Relaxed structures: Au3Si on amorphous ZrO2

The learned potential PET-MAD made the oxide and the electrode by melting and quenching. DFT then relaxed the atoms toward forces of 0.1 eV/Å.

A periodic stack of oxide and electrode (Au56O84Si19Zr42), relaxed in r2SCAN:
201
Lattice="10.5 0 0 0 10.5 0 0 0 27.4772" pbc="T T T"
Zr 2.179 8.032 0.147
Zr 2.228 2.364 0.178
Zr 9.894 0.204 0.347
O 0.604 9.134 0.369
Zr 7.722 2.849 0.583
Zr 9.976 5.518 0.615
O 3.517 3.947 0.698
O 1.216 6.418 0.996
O 3.885 6.457 0.998
O 6.014 9.571 1.069
O 3.519 1.083 1.171
O 0.972 3.828 1.241
O 6.504 7.003 1.315
O 6.209 4.282 1.535
O 3.296 9.022 1.473
O 0.906 1.26 1.57
O 6.233 1.655 1.628
O 8.727 9.304 1.696
O 8.882 4.19 1.793
O 8.798 1.44 1.889
Zr 2.515 5.139 2.062
O 9.332 6.652 2.225
Zr 4.828 7.879 2.287
Zr 2.461 0.175 2.64
Zr 7.264 10.452 2.553
Zr 7.519 5.792 2.755
Zr 10.455 2.606 2.912
Zr 5.589 3.009 3.171
O 1.047 9.13 3.239
O 3.863 4.258 3.383
O 3.124 6.824 3.423
Zr 9.679 8.282 3.406
O 5.722 6.547 3.627
O 5.929 9.158 3.632
O 4.083 1.663 3.664
O 1.01 4.256 3.736
O 1.569 1.613 3.988
O 7.119 4.139 3.983
O 3.479 9.665 4.058
O 6.55 1.284 4.179
O 8.5 9.78 4.226
O 8.067 7.165 4.302
O 9.63 1.773 4.662
O 0.466 7.029 4.812
Zr 2.2 8.181 4.881
Zr 4.412 5.743 5.024
Zr 4.774 0.306 5.092
Zr 2.992 3.048 5.078
Zr 6.49 7.976 5.304
O 5.037 3.695 5.435
O 9.101 4.633 5.646
Zr 0.492 5.083 5.616
O 4.285 7.776 5.62
Zr 8.008 0.819 5.662
O 2.653 5.14 5.72
O 1.471 9.733 5.844
Zr 0.815 1.091 5.941
O 3.394 1.332 6.119
Zr 7.207 4.24 6.101
O 6.216 6.067 6.122
O 6.407 9.928 6.121
O 1.239 3.075 6.194
O 7.285 2.344 6.64
O 9.59 0.346 6.909
Au 3.166 7.013 8.125
Au 8.979 7.571 8.288
Au 0.566 5.75 8.445
Au 0.99 8.582 8.416
Si 9.863 10.28 8.462
Au 1.75 0.729 8.868
Au 8.793 4.233 8.885
Au 5.672 8.112 9.003
Au 5.046 5.218 9.1
Si 7.273 6.128 9.075
Si 3.227 9.23 9.438
Au 3.669 2.72 9.493
Au 7.721 9.803 9.452
Au 6.505 2.878 9.55
Au 0.883 3.248 9.715
Si 2.643 4.987 9.714
Au 5.012 0.272 9.921
Au 9.185 1.615 10.001
Au 2.481 7.335 10.92
Si 7.009 1.06 11.159
Au 10.009 8.01 11.338
Au 8.035 6.052 11.392
Si 0.895 1.594 11.532
Au 5.376 6.94 11.56
Au 1.655 9.828 11.575
Au 0.47 5.372 11.688
Au 3.457 1.547 12.026
Au 5.829 4.184 12.094
Au 3.248 5.013 12.194
Au 9.489 0.133 12.395
Au 8.325 2.886 12.378
Au 6.911 9.348 12.401
Au 4.172 9.199 12.692
Au 5.797 1.703 13.34
Au 0.526 3.092 13.402
Si 9.226 4.952 13.415
Au 1.408 7.286 13.488
Si 5.778 7.485 13.942
Au 8.248 7.106 14.002
Si 2.704 2.257 14.171
Si 8.358 9.645 14.44
Au 4.808 5.324 14.525
Si 2.77 9.078 14.62
Au 0.288 9.607 14.732
Si 7.785 2.592 14.787
Au 2.128 4.278 15.532
Au 9.896 1.562 15.592
Au 4.637 2.676 15.746
Au 9.807 4.395 15.732
Au 6.746 0.506 15.759
Au 2.775 7.009 15.95
Au 10.399 7.103 15.9
Au 4.991 8.722 15.876
Au 2.413 0.625 15.99
Au 7.003 4.448 16.104
Au 7.853 8.239 16.482
Au 4.253 4.953 17.359
Si 4.618 0.902 17.469
Si 0.822 1.081 17.832
Au 1.536 5.505 18.041
Au 8.873 5.916 18.11
Au 3.149 9.485 18.096
Au 8.938 0.873 18.215
Si 6.466 5.634 18.228
Au 10.314 3.352 18.265
Au 6.464 9.833 18.365
Au 5.028 7.481 18.549
Au 2.466 2.713 18.612
Si 8.568 8.351 18.791
Au 0.353 9.336 18.784
Au 7.628 3.627 19.028
Au 5.058 2.695 19.11
Si 2.592 7.398 19.172
Si 0.095 6.946 19.386
Si 7.042 1.358 19.535
O 2.872 7.334 20.842
O 10.452 6.609 21.01
O 2.884 0.353 21.061
O 7.401 0.935 21.127
Zr 7.213 8.88 21.186
O 1.982 4.294 21.399
Zr 2.094 2.119 21.487
O 5.026 4.972 21.485
O 7.021 7.027 21.561
O 0.076 2.37 21.732
O 8.683 4.045 21.707
O 5.431 9.706 21.772
Zr 3.396 9.132 21.929
Zr 0.07 4.702 22.081
Zr 6.908 5.082 22.051
Zr 3.363 5.682 22.186
O 8.8 9.034 22.442
Zr 5.54 1.197 22.53
Zr 8.676 2.018 22.544
O 3.873 2.436 22.462
O 1.446 9.205 22.644
O 6.665 2.935 22.701
Zr 10.456 7.85 22.777
O 1.412 6.347 23.194
O 4.098 7.396 23.229
O 9.359 6.187 23.456
O 7.33 0.56 23.59
O 1.848 1.622 23.846
O 3.627 9.904 23.811
O 0.484 3.979 23.857
O 9.909 0.825 24.006
O 3.221 4.685 23.958
O 6.839 5.179 24.064
O 5.242 1.743 24.44
O 8.629 3.002 24.408
Zr 8.531 9.763 24.523
Zr 3.467 2.74 24.555
Zr 1.584 10.196 24.553
O 10.441 8.781 24.654
Zr 6.633 3.208 24.922
Zr 1.583 5.404 25.001
O 7.659 7.961 25.012
Zr 4.26 8.173 25.089
Zr 10.472 2.453 25.189
Zr 8.354 6.024 25.212
O 4.888 4.002 25.799
O 1.817 3.457 25.918
O 2.785 6.754 25.942
O 2.699 9.21 26.006
O 5.537 9.558 26.043
O 10.262 5.306 26.05
O 0.87 0.86 26.305
O 3.568 1.552 26.273
O 5.583 6.962 26.31
O 6.625 1.876 26.608
O 7.408 4.451 26.587
O 8.402 9.995 26.58
O 9.42 2.312 27
O 8.584 6.839 27.15
Zr 7.098 8.291 27.143
Zr 5.135 0.659 27.244
Zr 5.195 5.198 27.365

A periodic stack of oxide and electrode (Au56O84Si19Zr42), relaxed in r2SCAN:
201
Lattice="10.5 0 0 0 10.5 0 0 0 27.7756" pbc="T T T"
Zr 6.327 8.219 0.138
Zr 3.742 10.301 0.308
Zr 7.689 1.533 0.4
Zr 3.449 3.174 0.516
O 0.084 5.076 0.759
O 6.819 10.208 0.829
O 7.054 3.487 0.921
O 1.565 2.409 1.074
O 5.617 6.422 1.112
Zr 9.599 6.678 1.13
O 4.548 8.703 1.244
O 9.464 2.513 1.289
O 1.97 10.153 1.37
O 4.375 1.415 1.571
O 7.81 8.011 1.621
O 1.97 7.34 1.722
O 3.726 4.61 1.904
O 10.054 10.329 1.893
Zr 3.849 6.989 2.278
O 8.406 5.449 2.409
Zr 8.139 9.735 2.547
O 7.506 1.377 2.561
Zr 0.549 1.718 2.665
Zr 7.959 3.456 2.812
O 9.957 7.583 3.045
Zr 1.234 8.777 2.974
Zr 5.4 1.074 3.453
O 3.219 8.51 3.613
O 6.336 9.771 3.631
O 2.163 2.718 3.734
O 5.856 3.147 3.694
O 9.763 2.907 3.791
Zr 3.687 4.251 3.909
O 1.051 0.21 4.024
O 4.848 6.091 4.017
O 2.291 5.668 4.106
Zr 8.599 6.418 4.203
O 8.877 9.792 4.515
O 3.814 0.559 4.619
O 7.872 4.444 4.682
O 7.225 7.507 5.161
O 1.095 8.395 5.187
O 6.398 1.165 5.416
O 10.024 5.748 5.4
Zr 3.228 9.194 5.531
Zr 2.386 1.912 5.6
O 4.035 3.13 5.609
Zr 7.019 9.755 5.614
Zr 9.812 3.568 5.749
Zr 6.419 3.268 5.842
Zr 1.527 6.085 5.862
Zr 5.358 6.769 5.882
Zr 0.021 10.156 5.882
O 0.221 1.698 5.97
O 5.2 8.926 6.113
O 1.363 4.069 6.168
O 3.325 7.124 6.187
O 2.102 0.034 6.527
O 5.769 4.994 6.551
O 8.192 3.013 6.723
O 8.587 10.082 6.977
Au 7.92 6.905 8.402
Au 0.09 6.684 8.47
Si 8.616 10.372 8.636
Au 0.431 9.346 8.838
Au 10.321 1.569 8.94
Au 4.986 2.007 8.964
Au 4.167 4.724 9.028
Au 5.335 7.269 9.073
Au 2.645 7.556 9.102
Au 2.324 2.674 9.237
Au 7.694 2.185 9.379
Si 1.815 5.126 9.369
Au 6.372 10.074 9.446
Au 9.96 4.193 9.601
Au 6.79 4.823 9.804
Au 3.762 10.022 10.232
Si 1.57 0.587 10.386
Au 8.547 8.661 10.479
Au 1.532 8.757 11.435
Au 8.824 5.966 11.477
Au 1.569 5.88 11.611
Au 5.796 3.012 11.707
Si 8.625 3.419 11.703
Au 5.516 8.418 11.673
Au 4.712 5.529 11.842
Au 0.242 2.03 11.928
Si 5.225 0.574 12.006
Au 2.939 1.432 12.347
Au 7.706 1.231 12.439
Si 10.3 7.496 12.663
Au 9.866 10.005 12.797
Si 1.529 3.884 12.945
Au 7.866 8.075 13.228
Si 3.902 3.604 13.277
Au 3.498 7.45 13.389
Au 7.337 4.841 13.578
Si 5.869 6.809 13.698
Au 2.033 9.836 14.049
Au 9.812 3.427 14.141
Au 5.984 10.116 14.091
Au 0.663 5.852 14.338
Si 3.944 0.917 14.577
Si 8.39 0.35 14.751
Au 7.411 2.531 15.336
Au 10.126 8.244 15.318
Au 0.123 0.797 15.404
Si 2.062 7.734 15.372
Au 4.589 3.166 15.529
Au 3.169 5.547 15.62
Si 6.38 4.821 15.825
Au 4.074 9.326 15.98
Au 5.539 7.022 16.206
Au 7.563 8.978 16.154
Au 0.994 3.808 16.415
Au 8.886 4.86 16.376
Au 2.522 1.505 16.479
Si 8.799 7.083 17.144
Si 7.295 0.923 17.188
Si 0.203 1.762 17.694
Au 2.793 7.712 17.762
Au 5.924 2.917 18.065
Au 3.205 4.125 18.174
Au 9.357 10.275 18.25
Au 5.881 9.757 18.288
Au 7.098 5.368 18.52
Au 8.587 2.563 18.577
Au 0.192 7.802 18.553
Au 3.982 1.236 18.755
Au 1.571 10.339 18.789
Si 1.755 5.856 19.081
Au 0.13 4.111 19.158
Au 7.95 7.985 19.191
Au 5.067 7.173 19.498
Si 3.776 9.4 19.473
Si 4.991 4.717 19.65
O 2.113 6.239 20.731
O 4.913 3.866 21.112
O 3.669 9.384 21.177
O 9.429 6.425 21.372
O 8.261 2.128 21.463
O 7.423 8.668 21.476
O 1.457 3.356 21.613
Zr 0.438 5.264 21.702
Zr 7.752 0.066 21.839
O 9.92 0.093 21.761
O 5.913 1.018 21.904
Zr 10.283 2.211 21.939
Zr 3.323 7.417 21.954
Zr 6.654 3.228 22.248
Zr 3.231 3.885 22.642
Zr 8.06 7.056 22.613
Zr 4.163 0.274 22.667
O 3.006 1.805 22.792
O 4.307 5.925 22.78
O 9.707 3.949 22.851
O 7.122 5.111 22.858
O 1.754 8.177 22.981
O 1.802 5.359 23.254
Zr 0.331 9.662 23.338
O 9.417 8.288 23.557
O 5.113 3.517 23.684
O 4.299 8.842 23.672
O 10.476 1.437 23.862
O 6.455 7.599 23.904
O 7.717 10.405 23.86
O 7.53 2.545 24.065
O 2.208 10.31 24.146
O 4.999 0.745 24.468
Zr 5.553 5.932 24.513
O 2.747 3.489 24.644
O 8.714 6.227 24.556
Zr 8.701 4.235 24.693
Zr 6.083 9.421 24.903
Zr 2.251 1.578 25.141
Zr 2.739 8.418 25.114
O 3.564 6.534 25.231
Zr 8.882 1.002 25.318
Zr 5.582 2.542 25.448
Zr 1.856 5.315 25.36
O 10.207 9.759 25.373
O 1.041 7.262 25.465
O 0.023 4.531 25.64
O 6.764 4.485 25.55
Zr 9.354 7.771 25.713
O 7.593 8.782 26.166
O 6.838 1.22 26.287
O 8.89 2.841 26.355
O 5.827 6.74 26.381
O 0.794 1.517 26.464
O 4.89 9.307 26.521
O 3.666 1.568 26.665
O 2.278 9.607 26.705
O 4.957 3.787 27.03
O 2.171 4.176 27.072
O 9.094 0.422 27.271
O 8.289 6.3 27.338
Zr 0.167 3.409 27.508
Zr 6.522 5.161 27.589
O 10.197 8.233 27.633
Zr 0.438 10.112 27.619

A periodic stack of oxide and electrode (Au56O84Si19Zr42), relaxed in r2SCAN:
201
Lattice="10.5 0 0 0 10.5 0 0 0 27.7143" pbc="T T T"
O 4.62 10.304 0.008
O 8.848 4.503 0.095
Zr 3.673 8.565 0.07
Zr 1.767 5.709 0.228
Zr 7.835 2.643 0.308
O 0.658 0.908 0.456
Zr 2.071 2.43 0.63
O 4.694 6.666 0.737
O 5.978 1.765 0.768
O 8.488 0.759 0.894
O 6.508 4.393 1.018
O 2.095 7.548 1.11
O 8.078 6.799 1.266
O 6.654 9.15 1.251
Zr 4.852 3.519 1.744
O 2.598 4.307 1.66
O 3.464 1.357 1.84
O 0.316 5.851 1.842
O 9.443 9.122 1.894
Zr 5.326 0.201 2.106
Zr 9.993 0.774 2.222
Zr 8.947 5.121 2.197
O 4.137 8.918 2.23
O 8.765 2.908 2.263
O 1.054 2.256 2.579
Zr 4.249 6.925 2.816
Zr 0.633 7.884 2.8
Zr 7.653 8.311 2.858
O 1.117 9.956 2.925
O 5.546 2.244 3.138
O 6.248 6.9 3.094
O 4.62 4.781 3.345
O 2.277 6.607 3.508
O 6.868 10.225 3.455
Zr 2.411 0.94 3.598
Zr 1.685 4.374 3.638
O 9.294 7.14 3.635
O 10.217 4.321 3.912
O 7.616 4.724 3.909
O 9.457 1.029 4.213
O 2.957 2.856 4.257
O 4.179 0.255 4.365
Zr 8.654 3.004 4.498
Zr 4.962 3.025 4.919
O 4.466 7.059 4.923
Zr 6.477 6.07 5.031
O 0.734 7.983 4.961
O 7.421 8.254 4.988
O 6.96 2.004 5.321
Zr 7.184 10.45 5.425
O 2.064 5.038 5.526
O 1.792 0.642 5.581
Zr 2.532 7.037 5.585
Zr 9.281 7.714 5.736
O 5.594 4.574 5.96
Zr 10.429 0.866 6.183
O 9.712 2.653 6.194
O 9.065 9.803 6.151
O 8.121 6.176 6.293
Zr 3.807 10.398 6.35
O 5.723 10.018 6.607
O 4.239 2.041 6.67
O 2.948 8.688 6.652
Au 0.719 5.508 7.215
Si 3.87 2.541 8.214
Au 1.447 2.728 8.53
Au 3.221 4.843 8.535
Au 7.684 6.15 8.636
Au 5.91 4.138 8.665
Au 0.401 10.458 8.821
Au 2.128 7.394 8.897
Au 8.9 8.583 8.887
Si 10.22 6.649 8.978
Au 3.093 0.406 9.347
Au 9.649 4.273 9.465
Au 8.014 0.478 9.687
Au 4.837 6.672 9.731
Si 9.996 1.95 9.845
Au 6.183 9.042 9.771
Si 7.603 2.849 9.867
Au 5.365 1.731 10.025
Si 3.69 8.761 10.301
Si 6.875 5.811 10.856
Au 0.975 8.893 10.982
Au 0.806 6.115 11.099
Au 1.57 3.481 11.318
Au 4.911 3.968 11.661
Au 0.233 1.052 11.949
Au 7.977 3.969 11.987
Au 8.948 9.362 12.059
Au 3.424 1.659 12.281
Au 3.159 7.421 12.337
Au 6.531 7.732 12.331
Au 6.766 1.465 12.446
Au 4.773 9.84 12.407
Si 2.947 4.983 12.602
Au 8.975 6.517 12.62
Si 9.178 2.294 13.355
Au 1.921 9.866 13.386
Si 6.966 9.851 13.608
Au 5.038 5.766 13.74
Si 0.006 8.389 13.773
Au 0.972 6.131 13.917
Au 2.159 3.685 14.539
Au 9.281 4.355 14.529
Si 2.631 1.295 14.632
Au 7.319 6.495 15.048
Au 7.779 1.355 15.061
Au 8.718 9.05 15.284
Au 0.353 1.755 15.509
Au 4.654 1.792 15.927
Au 3.442 9.793 15.918
Au 4.857 7.314 16.017
Au 6.16 9.719 15.957
Au 4.384 4.58 16.086
Au 7.081 3.771 16.202
Au 0.794 9.12 16.194
Si 1.73 5.631 16.25
Au 9.84 6.5 16.306
Si 2.628 7.665 16.992
Au 9.087 0.684 17.401
Si 7.83 5.731 17.455
Au 2.23 3.779 17.731
Au 6.612 1.712 17.963
Si 0.517 2.057 18.029
Si 4.569 2.998 18.216
Si 0.295 5.369 18.342
Au 9.141 3.634 18.364
Au 6.83 7.664 18.495
Au 9.373 8.42 18.514
Au 5.64 5.073 18.659
Au 2.958 1.328 18.856
Au 4.089 7.495 18.929
Au 0.803 10.256 18.911
Au 5.206 10.136 19.09
Si 7.659 10.078 19.06
Au 1.35 7.417 19.193
Si 2.904 9.511 19.926
O 7.921 0.131 20.631
O 7.59 3.076 20.764
O 5.249 6.677 21.035
O 2.864 4.891 21.136
Zr 6.411 1.59 21.302
O 4.755 2.695 21.643
Zr 4.71 4.82 21.605
O 1.174 7.15 21.679
O 7.641 8.221 21.713
O 0.237 3.254 21.888
Zr 5.504 8.431 21.913
O 0.339 10.256 21.984
O 5.271 0.003 22.15
Zr 1.148 5.175 22.085
O 9.477 5.501 22.082
Zr 8.695 3.593 22.298
Zr 8.875 9.833 22.352
Zr 1.769 8.821 22.544
O 9.018 1.522 22.794
O 6.951 4.952 22.769
O 3.74 8.094 22.942
Zr 8.127 6.697 23.035
Zr 0.765 1.61 23.109
O 2.453 0.227 23.307
O 2.528 2.715 23.341
Zr 4.132 1.374 23.378
O 6.552 2.116 23.363
O 9.618 8.205 23.446
O 4.513 5.192 23.653
O 6.248 7.698 23.751
O 1.882 5.38 23.926
O 7.615 10.081 23.907
O 8.371 3.578 24.427
O 1.682 7.944 24.449
Zr 6.18 4.018 24.544
Zr 3.501 6.792 24.559
O 10.336 0.572 24.681
O 0.508 3.223 24.695
Zr 8.171 1.43 24.833
O 9.047 6.085 24.828
O 4.409 2.871 24.939
O 4.889 0.258 24.978
Zr 2.441 3.717 25.205
Zr 6.183 9.131 25.218
Zr 10.375 7.589 25.291
Zr 9.74 4.292 25.944
O 4.505 7.975 25.933
O 6.379 5.335 25.964
O 6.664 2.565 26.096
O 2.992 5.593 26.244
O 7.3 0.069 26.329
Zr 0.968 0.19 26.337
O 2.462 1.605 26.303
O 9.182 2.285 26.506
O 9.92 9.099 26.538
Zr 4.904 1.558 26.639
O 0.295 6.148 26.631
O 7.222 7.957 26.576
O 2.149 9.22 26.73
O 1.149 3.817 27.115
O 3.935 3.136 27.589
Zr 6.544 6.253 27.689
Zr 8.244 9.397 27.707

A periodic stack of oxide and electrode (Au56O84Si19Zr42), relaxed in r2SCAN:
201
Lattice="10.5 0 0 0 10.5 0 0 0 27.7461" pbc="T T T"
O 4.682 2.133 0.041
Zr 9.075 8.644 0.346
Zr 7.172 5.357 0.361
Zr 3.739 7.035 0.429
O 2.741 0.053 0.49
O 5.022 8.636 0.504
Zr 10.043 3.635 0.637
O 8.636 1.933 0.719
O 1.285 2.317 0.833
O 2.08 7.948 1.039
Zr 6.583 1.918 1.092
O 7.563 7.347 1.139
O 0.132 10.068 1.124
O 0.966 4.867 1.16
O 5.354 5.973 1.173
O 10.047 7.438 1.632
O 5.505 0.345 1.722
O 6.456 3.866 1.717
O 8.081 9.749 1.839
O 3.416 3.603 1.876
O 8.66 4.945 1.871
Zr 6.175 8.958 2.264
Zr 2.149 9.681 2.321
Zr 1.22 6.417 2.417
Zr 9.437 0.754 2.567
O 3.372 6.483 2.579
O 9.992 2.831 2.712
Zr 4.694 4.825 2.767
Zr 1.736 2.696 2.967
Zr 8.565 6.841 3.039
O 7.526 1.655 3.087
O 3.283 1.302 3.167
O 0.92 0.538 3.295
O 4.076 9.093 3.252
Zr 7.915 3.674 3.414
O 6.562 7.496 3.625
O 1.647 8.204 3.664
O 1.948 4.585 3.755
O 10.37 6.225 3.891
O 5.815 3.627 3.99
O 6.356 10.011 4.267
Zr 4.359 0.37 4.497
O 7.99 5.388 4.473
O 8.908 8.244 4.475
O 9.358 0.576 4.617
Zr 3.472 7.379 4.571
O 4.465 5.592 4.732
O 1.24 2.509 5.008
Zr 7.477 1.001 5.336
O 8.114 3.034 5.394
Zr 0.794 0.47 5.542
O 2.739 10.348 5.465
Zr 7.127 8.277 5.595
O 5.459 1.687 5.693
Zr 1.631 4.405 5.75
O 1.994 6.602 5.704
Zr 10.426 7.33 5.68
Zr 5.152 3.832 5.899
O 4.875 8.184 6.01
O 0.328 9.165 6.306
O 10.384 5.222 6.429
Zr 8.384 4.769 6.524
O 7.642 9.914 6.495
O 3.327 3.849 6.575
O 8.415 6.925 6.585
O 6.435 4.815 6.978
Si 4.629 8.221 7.707
Au 9.2 2.009 8.037
Au 1.371 1.797 8.143
Au 3.005 9.83 8.377
Au 2.499 7.005 8.71
Au 5.146 6.199 8.819
Au 0.319 8.714 8.807
Au 4.846 1.228 8.893
Au 6.404 9.396 8.855
Au 8.317 7.358 8.963
Au 1.246 4.401 9.21
Si 7.243 1.469 9.269
Si 3.212 2.879 9.533
Au 8.822 4.51 9.521
Si 0.034 6.427 9.732
Au 6.088 3.541 9.904
Au 8.913 10.301 10.082
Au 1.468 0.085 10.514
Au 3.767 4.973 10.812
Au 6.787 5.947 11.015
Si 7.506 8.385 11.073
Au 0.103 3.233 11.419
Au 1.289 7.735 11.473
Au 5.117 8.434 11.647
Au 3.205 1.826 11.737
Au 7.847 1.993 11.668
Si 10.145 0.879 11.933
Au 9.512 6.028 12.01
Si 3.386 9.952 12.262
Si 3.451 6.784 12.459
Au 5.799 0.479 12.83
Au 8.938 9.352 12.842
Au 5.171 3.312 12.874
Au 2.384 4.122 13.045
Au 7.628 4.47 13.313
Si 1.026 6.055 13.347
Au 1.229 9.886 13.42
Au 7.184 7.246 13.462
Au 9.774 2.441 13.916
Si 7.074 2.201 14.201
Au 4.636 5.689 14.343
Au 3.766 0.147 14.631
Au 2.425 7.457 14.791
Au 9.693 5.254 14.904
Si 1.292 3.232 15.04
Au 5.119 8.21 15.226
Si 8.114 8.66 15.208
Au 9.772 0.002 15.307
Au 3.754 3.005 15.398
Au 6.612 0.076 15.613
Au 6.342 4.058 15.838
Au 10.336 7.846 15.826
Au 1.695 1.103 16.142
Au 7.461 6.545 16.267
Au 8.476 2.2 16.377
Au 1.033 4.867 16.813
Au 3.411 9.422 17.223
Si 1.919 7.293 17.288
Si 4.617 3.436 17.68
Si 5.94 9.825 17.881
Au 3.423 5.552 17.999
Si 6.139 5.287 18.137
Au 5.218 7.521 18.054
Au 0.817 9.346 18.081
Au 9.224 4.162 18.239
Au 10.398 1.638 18.37
Au 2.322 2.985 18.438
Au 6.833 2.748 18.491
Au 4.574 1.158 18.586
Au 10.113 6.788 18.567
Au 7.998 0.35 18.774
Si 2.199 0.567 19.005
Au 7.549 8.155 19.304
Si 8.003 5.808 19.518
Si 9.596 9.264 19.637
O 4.34 8.988 20.93
O 7.883 5.242 21.092
O 1.82 7.207 21.131
O 10.196 9.391 21.182
O 0.412 4.295 21.471
O 3.876 5.315 21.496
Zr 3.348 0.207 21.55
Zr 2.362 3.964 21.593
O 5.812 7.075 21.595
O 2.893 2.119 21.656
O 5.775 3.159 21.864
Zr 3.653 7.333 21.926
O 7.667 10.444 21.964
Zr 5.958 5.141 22.13
Zr 6.177 9.034 22.106
O 8.661 2.377 22.2
Zr 9.215 4.356 22.448
O 5.175 0.377 22.502
Zr 0.578 7.793 22.511
Zr 9.644 0.479 22.565
Zr 6.741 1.726 22.743
O 2.307 9.494 22.77
O 9.889 6.367 23.339
O 0.61 1.571 23.355
O 4.66 8.354 23.532
O 2.312 4.118 23.622
O 7.322 4.798 23.611
O 10.209 9.265 23.657
O 2.192 7.137 23.828
O 7.203 8.384 23.872
O 4.914 5.663 23.989
O 8.491 0.598 24.363
O 9.71 3.923 24.394
O 6.683 2.323 24.675
Zr 0.999 2.915 24.726
Zr 2.929 8.97 24.719
Zr 3.135 5.494 25.132
Zr 8.765 9.132 25.056
Zr 6.096 4.217 25.217
Zr 9.969 5.758 25.43
Zr 5.836 7.877 25.358
O 4.19 3.814 25.687
O 4.631 9.726 25.668
O 1.195 4.931 25.78
O 1.593 9.848 25.82
O 3.749 7.369 25.97
O 2.197 2.041 26.138
Zr 8.147 1.685 26.156
O 9.776 7.671 26.173
O 6.393 6.04 26.268
O 10.178 2.359 26.455
O 7.32 8.629 26.463
O 9.372 10.334 26.679
O 7.075 3.49 26.935
O 6.694 0.728 27.11
O 9.106 5.069 27.088
Zr 0.889 0.621 27.184
O 3.172 5.312 27.306
Zr 4.635 0.074 27.505
Zr 3.089 3.276 27.59
